Relaxed crystal structures

Pb4Zr3TiO12 (I4mm), relaxed in r2SCAN:
{"group": "I4mm", "cell": {"a": 8.148, "c": 8.56}, "sites": [["Pb", "8c", 0.2385, 0.2385, 0], ["Zr", "2a", 0, 0, 0.2901], ["Zr", "4b", 0, 0.5, 0.2836], ["Ti", "2a", 0, 0, 0.774], ["O", "2a", 0, 0, 0.0598], ["O", "2a", 0, 0, 0.57], ["O", "4b", 0, 0.5, 0.0535], ["O", "8d", 0.2405, 0, 0.8204], ["O", "8d", 0.2511, 0, 0.3276]]}

Ba8PtO2 (C2/m), relaxed in r2SCAN:
{"group": "C2/m", "cell": {"a": 14.48, "b": 10.368, "c": 7.422, "beta": 92.4}, "sites": [["Ba", "4i", 0.1658, 0, 0.3066], ["Ba", "4i", 0.3585, 0, 0.7296], ["Ba", "8j", 0.1102, 0.1928, 0.7714], ["Pt", "2a", 0, 0, 0], ["O", "4i", 0.1945, 0, 0.6493]]}

Ba8PtO2 (C2/m), relaxed in r2SCAN:
{"group": "C2/m", "cell": {"a": 15.147, "b": 8.435, "c": 7.749, "beta": 109.81}, "sites": [["Pt", "2a", 0, 0, 0], ["O", "4e", 0.25, 0.25, 0], ["Ba", "4i", 0.8651, 0, 0.2189], ["Ba", "4i", 0.359, 0, 0.2057], ["Ba", "8j", 0.1402, 0.2498, 0.2255]]}

AgPtO2 (P2/m), relaxed in r2SCAN:
{"group": "P2/m", "cell": {"a": 6.315, "b": 3.079, "c": 6.474, "beta": 121.05}, "sites": [["Pt", "1a", 0, 0, 0], ["Pt", "1e", 0.5, 0.5, 0], ["Ag", "1f", 0, 0.5, 0.5], ["Ag", "1g", 0.5, 0, 0.5], ["O", "2n", 0.1011, 0.5, 0.2356], ["O", "2m", 0.3606, 0, 0.096]]}
